Relaxed crystal structures

GdFeSb3 (Pbcm), relaxed in r2SCAN:
{"group": "Pbcm", "cell": {"a": 12.722, "b": 6.245, "c": 12.113}, "sites": [["Gd", "4c", 0.197, 0.25, 0], ["Gd", "4d", 0.1895, 0.7173, 0.25], ["Fe", "8e", 0.3987, 0.5493, 0.6454], ["Sb", "4c", 0.4687, 0.25, 0], ["Sb", "4c", 0.7281, 0.25, 0], ["Sb", "4d", 0.2723, 0.2248, 0.25], ["Sb", "4d", 0.4344, 0.5865, 0.25], ["Sb", "8e", 0.0032, 0.5143, 0.6234]]}
